Relaxed structures: Im-3m Li(100) on Fm-3m Fe3Al(111)

6 cells of Li(100) on 5 of Fe3Al(111), with [010] along [1-21]; the film is strained by +1.4% and −2.4% in the plane and +0.8% along its normal. The learned potential PET-MAD placed the film on the substrate, for up to three pairs of terminations. DFT then relaxed up to 6 Å on each side of the interface, with the rest of the substrate held and the rest of the film rigid, and the same atoms of each slab alone.

The interface (Al20Fe60Li42), relaxed in r2SCAN+rVV10:
122
Lattice="0 7.0479 0 -10.1728 -3.524 0 0 0 38.4" pbc="T T F"
Al -8.138 -2.349 7.508
Al -6.104 1.175 7.508
Al -2.035 1.175 7.508
Al -4.069 4.699 7.508
Al 0 4.699 7.508
Fe -6.104 -1.175 8.338
Fe -8.138 2.349 8.338
Fe -4.069 2.349 8.338
Fe 0 2.349 8.338
Fe -2.035 5.873 8.338
Fe -8.138 0 9.169
Fe -4.069 0 9.169
Fe 0 0 9.169
Fe -6.104 3.524 9.169
Fe -2.035 3.524 9.169
Fe -8.138 -2.349 10
Fe -6.104 1.175 10
Fe -2.035 1.175 10
Fe -4.069 4.699 10
Fe 0 4.699 10
Al -6.104 -1.175 10.83
Al -8.138 2.349 10.83
Al -4.069 2.349 10.83
Al 0 2.349 10.83
Al -2.035 5.873 10.83
Fe -8.138 0 11.661
Fe -4.069 0 11.661
Fe 0 0 11.661
Fe -6.104 3.524 11.661
Fe -2.035 3.524 11.661
Fe -8.138 -2.349 12.491
Fe -6.104 1.175 12.491
Fe -2.035 1.175 12.491
Fe -4.069 4.699 12.491
Fe 0 4.699 12.491
Fe -6.104 -1.175 13.322
Fe -8.138 2.349 13.322
Fe -4.069 2.349 13.322
Fe 0 2.349 13.322
Fe -2.035 5.873 13.322
Al -8.138 0 14.153
Al -4.069 0 14.153
Al 0 0 14.153
Al -6.104 3.524 14.153
Al -2.035 3.524 14.153
Fe -8.14 -2.349 14.966
Fe -6.104 1.176 14.97
Fe -2.036 1.176 14.97
Fe -4.07 4.7 14.967
Fe 0 4.699 14.966
Fe -6.105 -1.175 15.807
Fe -8.139 2.352 15.81
Fe -4.069 2.356 15.81
Fe 0 2.352 15.809
Fe -2.034 5.873 15.806
Fe -8.135 0.001 16.619
Fe -4.07 0.002 16.604
Fe -0.003 0.002 16.619
Fe -6.104 3.525 16.625
Fe -2.034 3.526 16.625
Al -8.142 -2.349 17.424
Al -10.169 1.175 17.425
Al -6.103 1.177 17.43
Al -2.037 1.177 17.429
Al -4.07 4.702 17.428
Fe -10.171 -1.171 18.414
Fe -6.109 -1.18 18.408
Fe -8.139 2.353 18.416
Fe -4.069 2.36 18.422
Fe -2.028 5.868 18.407
Fe -8.132 -0.004 19.046
Fe -4.066 -0.015 19.003
Fe -0.003 7.044 19.045
Fe -6.112 3.526 19.059
Fe -2.021 3.527 19.059
Fe -8.177 -2.35 19.904
Fe -6.063 1.143 19.901
Fe -2.062 1.146 19.899
Fe -10.124 1.175 19.906
Fe -4.065 4.691 19.92
Li -6.26 -1.186 20.942
Li -7.981 2.328 20.931
Li -0.145 2.328 20.929
Li -1.869 5.866 20.941
Li -4.064 2.309 20.971
Li -4.064 -0.189 21.562
Li -8.51 0.069 21.982
Li -9.791 3.595 21.98
Li -5.965 3.59 22.027
Li -2.161 3.593 22.02
Li -5.983 0.747 22.967
Li -2.145 0.756 22.963
Li -7.479 -1.798 23.803
Li -4.063 5.319 23.782
Li -0.651 5.252 23.797
Li -0.273 2.219 24.047
Li -7.852 2.213 24.051
Li -4.066 2.279 24.121
Li -9.151 0.24 25.803
Li -5.76 0.24 25.803
Li -2.369 0.24 25.803
Li -9.151 3.764 25.803
Li -5.76 3.764 25.803
Li -2.369 3.764 25.803
Li -7.456 -1.518 27.5
Li -7.456 2.006 27.5
Li -4.065 2.006 27.5
Li -0.674 2.006 27.5
Li -4.065 5.53 27.5
Li -0.674 5.53 27.5
Li -9.15 0.251 29.193
Li -5.759 0.251 29.193
Li -2.368 0.251 29.193
Li -9.15 3.775 29.193
Li -5.759 3.775 29.193
Li -2.368 3.775 29.193
Li -7.455 -1.508 31.055
Li -7.455 2.016 31.055
Li -4.064 2.016 31.055
Li -0.673 2.016 31.055
Li -4.064 5.54 31.055
Li -0.673 5.54 31.055

The strained slab of Im-3m Li(100) alone (Li42), relaxed in r2SCAN+rVV10:
42
Lattice="0 7.0479 0 -10.1728 -3.524 0 0 0 24" pbc="T T F"
Li -7.448 -1.529 6.747
Li -7.448 1.995 6.747
Li -4.058 1.995 6.747
Li -0.667 1.995 6.747
Li -4.058 5.519 6.747
Li -0.667 5.519 6.747
Li -9.144 0.23 8.61
Li -5.753 0.23 8.61
Li -2.362 0.23 8.61
Li -9.144 3.754 8.61
Li -5.753 3.754 8.61
Li -2.362 3.754 8.61
Li -7.449 -1.537 10.303
Li -7.449 1.986 10.303
Li -4.058 1.986 10.303
Li -0.667 1.986 10.303
Li -4.058 5.51 10.303
Li -0.667 5.51 10.303
Li -9.145 0.22 12.001
Li -5.754 0.22 12.001
Li -2.363 0.22 12.001
Li -9.145 3.744 12.001
Li -5.754 3.744 12.001
Li -2.363 3.744 12.001
Li -7.449 -1.538 13.698
Li -7.449 1.986 13.698
Li -4.058 1.986 13.698
Li -0.667 1.986 13.698
Li -4.058 5.51 13.698
Li -0.667 5.51 13.698
Li -9.144 0.231 15.391
Li -5.753 0.231 15.391
Li -2.362 0.231 15.391
Li -9.144 3.755 15.391
Li -5.753 3.755 15.391
Li -2.362 3.755 15.391
Li -7.448 -1.528 17.253
Li -7.448 1.996 17.253
Li -4.057 1.996 17.253
Li -0.666 1.996 17.253
Li -4.057 5.52 17.253
Li -0.666 5.52 17.253

The interface (Al20Fe60Li42), relaxed in r2SCAN+rVV10:
122
Lattice="0 7.0479 0 -10.1728 -3.524 0 0 0 38.4" pbc="T T F"
Fe -8.138 -2.349 7.432
Fe -6.104 1.175 7.432
Fe -2.035 1.175 7.432
Fe -4.069 4.699 7.432
Fe 0 4.699 7.432
Fe -6.104 -1.175 8.263
Fe -8.138 2.349 8.263
Fe -4.069 2.349 8.263
Fe 0 2.349 8.263
Fe -2.035 5.873 8.263
Fe -8.138 0 9.093
Fe -4.069 0 9.093
Fe 0 0 9.093
Fe -6.104 3.524 9.093
Fe -2.035 3.524 9.093
Al -8.138 -2.349 9.924
Al -6.104 1.175 9.924
Al -2.035 1.175 9.924
Al -4.069 4.699 9.924
Al 0 4.699 9.924
Fe -6.104 -1.175 10.755
Fe -8.138 2.349 10.755
Fe -4.069 2.349 10.755
Fe 0 2.349 10.755
Fe -2.035 5.873 10.755
Fe -8.138 0 11.585
Fe -4.069 0 11.585
Fe 0 0 11.585
Fe -6.104 3.524 11.585
Fe -2.035 3.524 11.585
Fe -8.138 -2.349 12.416
Fe -6.104 1.175 12.416
Fe -2.035 1.175 12.416
Fe -4.069 4.699 12.416
Fe 0 4.699 12.416
Al -6.104 -1.175 13.246
Al -8.138 2.349 13.246
Al -4.069 2.349 13.246
Al 0 2.349 13.246
Al -2.035 5.873 13.246
Fe -8.138 0 14.077
Fe -4.069 0 14.077
Fe 0 0 14.077
Fe -6.104 3.524 14.077
Fe -2.035 3.524 14.077
Fe -8.14 -2.346 14.922
Fe -6.106 1.177 14.913
Fe -2.038 1.177 14.912
Fe -4.069 4.702 14.912
Fe 0 4.701 14.914
Fe -6.101 -1.173 15.742
Fe -8.142 2.361 15.747
Fe -4.074 2.356 15.742
Fe -0.009 2.351 15.742
Fe -2.036 5.88 15.742
Al -8.142 0.002 16.521
Al -4.074 0.005 16.552
Al -0.002 0.008 16.56
Al -6.108 3.531 16.559
Al -2.036 3.529 16.551
Fe -10.169 1.174 17.405
Fe -6.114 1.173 17.403
Fe -2.044 1.178 17.404
Fe -4.066 4.702 17.405
Fe -8.14 -2.338 17.456
Fe -6.073 -1.172 18.226
Fe -8.139 2.341 18.239
Fe -4.084 2.348 18.223
Fe -0.032 2.35 18.224
Fe -2.022 5.874 18.226
Fe -8.141 -0.058 18.972
Fe -10.16 -3.516 19.069
Fe -4.072 -0.005 19.065
Fe -6.112 3.533 19.067
Fe -2.032 3.517 19.061
Al -8.134 -2.347 19.942
Al -10.119 1.158 19.861
Al -6.164 1.16 19.857
Al -2.062 1.159 19.86
Al -4.038 4.683 19.86
Li -5.925 -1.144 20.914
Li -4.182 2.297 20.856
Li -0.163 2.373 20.907
Li -1.926 5.821 20.861
Li -8.14 2.331 20.95
Li -8.134 -0.169 21.579
Li -10.094 -3.409 22.021
Li -6.182 3.634 22.013
Li -3.525 0.151 22.136
Li -2.523 3.636 22.101
Li -10.092 0.854 22.856
Li -6.154 0.851 22.852
Li -8.117 -1.661 23.84
Li -4.738 5.363 23.921
Li -1.312 1.856 23.952
Li -8.12 2.247 24.185
Li -4.413 2.241 24.224
Li -1.649 5.756 24.23
Li -9.808 -3.242 25.855
Li -9.808 0.282 25.855
Li -6.417 0.282 25.855
Li -3.026 0.282 25.855
Li -6.417 3.806 25.855
Li -3.026 3.806 25.855
Li -8.113 -1.476 27.552
Li -4.722 -1.476 27.552
Li -8.113 2.048 27.552
Li -4.722 2.048 27.552
Li -1.331 2.048 27.552
Li -1.331 5.572 27.552
Li -9.807 -3.231 29.245
Li -9.807 0.293 29.245
Li -6.416 0.293 29.245
Li -3.025 0.293 29.245
Li -6.416 3.817 29.245
Li -3.025 3.817 29.245
Li -8.112 -1.466 31.107
Li -4.721 -1.466 31.107
Li -8.112 2.058 31.107
Li -4.721 2.058 31.107
Li -1.33 2.058 31.107
Li -1.33 5.582 31.107

The interface (Al20Fe60Li42), relaxed in r2SCAN+rVV10:
122
Lattice="0 7.0479 0 -10.1728 -3.524 0 0 0 38.4" pbc="T T F"
Fe -8.138 0 7.468
Fe -4.069 0 7.468
Fe 0 0 7.468
Fe -6.104 3.524 7.468
Fe -2.035 3.524 7.468
Al -8.138 -2.349 8.298
Al -6.104 1.175 8.298
Al -2.035 1.175 8.298
Al -4.069 4.699 8.298
Al 0 4.699 8.298
Fe -6.104 -1.175 9.129
Fe -8.138 2.349 9.129
Fe -4.069 2.349 9.129
Fe 0 2.349 9.129
Fe -2.035 5.873 9.129
Fe -8.138 0 9.96
Fe -4.069 0 9.96
Fe 0 0 9.96
Fe -6.104 3.524 9.96
Fe -2.035 3.524 9.96
Fe -8.138 -2.349 10.79
Fe -6.104 1.175 10.79
Fe -2.035 1.175 10.79
Fe -4.069 4.699 10.79
Fe 0 4.699 10.79
Al -6.104 -1.175 11.621
Al -8.138 2.349 11.621
Al -4.069 2.349 11.621
Al 0 2.349 11.621
Al -2.035 5.873 11.621
Fe -8.138 0 12.451
Fe -4.069 0 12.451
Fe 0 0 12.451
Fe -6.104 3.524 12.451
Fe -2.035 3.524 12.451
Fe -8.138 -2.349 13.282
Fe -6.104 1.175 13.282
Fe -2.035 1.175 13.282
Fe -4.069 4.699 13.282
Fe 0 4.699 13.282
Fe -6.104 -1.175 14.113
Fe -8.138 2.349 14.113
Fe -4.069 2.349 14.113
Fe 0 2.349 14.113
Fe -2.035 5.873 14.113
Al -8.139 -0.004 14.949
Al -2.03 3.519 14.95
Al -4.071 -0.002 14.956
Al -10.17 3.524 14.959
Al -6.097 3.522 14.956
Fe -8.13 -2.358 15.787
Fe -10.168 1.176 15.797
Fe -6.104 1.17 15.792
Fe -2.034 1.165 15.787
Fe -4.06 4.695 15.791
Fe -10.165 -1.186 16.561
Fe -6.099 -1.186 16.593
Fe -8.128 2.345 16.613
Fe -4.057 2.339 16.593
Fe -2.028 5.869 16.612
Fe -8.137 -0.016 17.432
Fe -4.075 -0.011 17.436
Fe -10.161 3.524 17.448
Fe -6.072 3.513 17.438
Fe -2.012 3.508 17.433
Al -8.102 -2.377 18.299
Al -2.042 1.148 18.3
Al -10.158 1.182 18.314
Al -6.105 1.168 18.3
Al -4.04 4.692 18.3
Fe -10.156 -1.206 19.016
Fe -6.085 -1.184 19.119
Fe -4.058 2.341 19.119
Fe -8.12 2.344 19.167
Fe -2.023 5.867 19.165
Fe -10.159 -3.519 19.805
Fe -8.171 -0.05 19.775
Fe -4.11 -0.004 19.779
Fe -6.03 3.522 19.782
Fe -1.966 3.473 19.776
Li -7.853 -2.336 20.928
Li -10.155 1.112 20.942
Li -6.306 1.15 20.906
Li -2.296 1.188 20.932
Li -3.824 4.676 20.906
Li -10.159 -1.485 21.509
Li -5.578 -1.038 22.029
Li -4.568 2.498 22.039
Li -8.314 2.515 22.075
Li -1.821 6.036 22.08
Li -8.258 -0.35 22.882
Li -1.88 3.171 22.887
Li -10.155 -2.713 24.017
Li -3.364 0.726 24.008
Li -6.781 4.249 24.002
Li -6.453 1.107 24.209
Li -3.689 4.632 24.21
Li -10.155 1.161 24.25
Li -8.465 -0.824 25.928
Li -5.074 -0.824 25.928
Li -8.465 2.7 25.928
Li -5.074 2.7 25.928
Li -1.683 2.7 25.928
Li -1.683 6.224 25.928
Li -10.16 -2.582 27.625
Li -10.16 0.942 27.625
Li -6.77 0.942 27.625
Li -3.379 0.942 27.625
Li -6.77 4.466 27.625
Li -3.379 4.466 27.625
Li -8.464 -0.812 29.318
Li -5.073 -0.812 29.318
Li -8.464 2.712 29.318
Li -5.073 2.711 29.318
Li -1.682 2.711 29.318
Li -1.682 6.235 29.318
Li -10.16 -2.572 31.18
Li -10.16 0.952 31.18
Li -6.769 0.952 31.18
Li -3.378 0.952 31.18
Li -6.769 4.476 31.18
Li -3.378 4.476 31.18
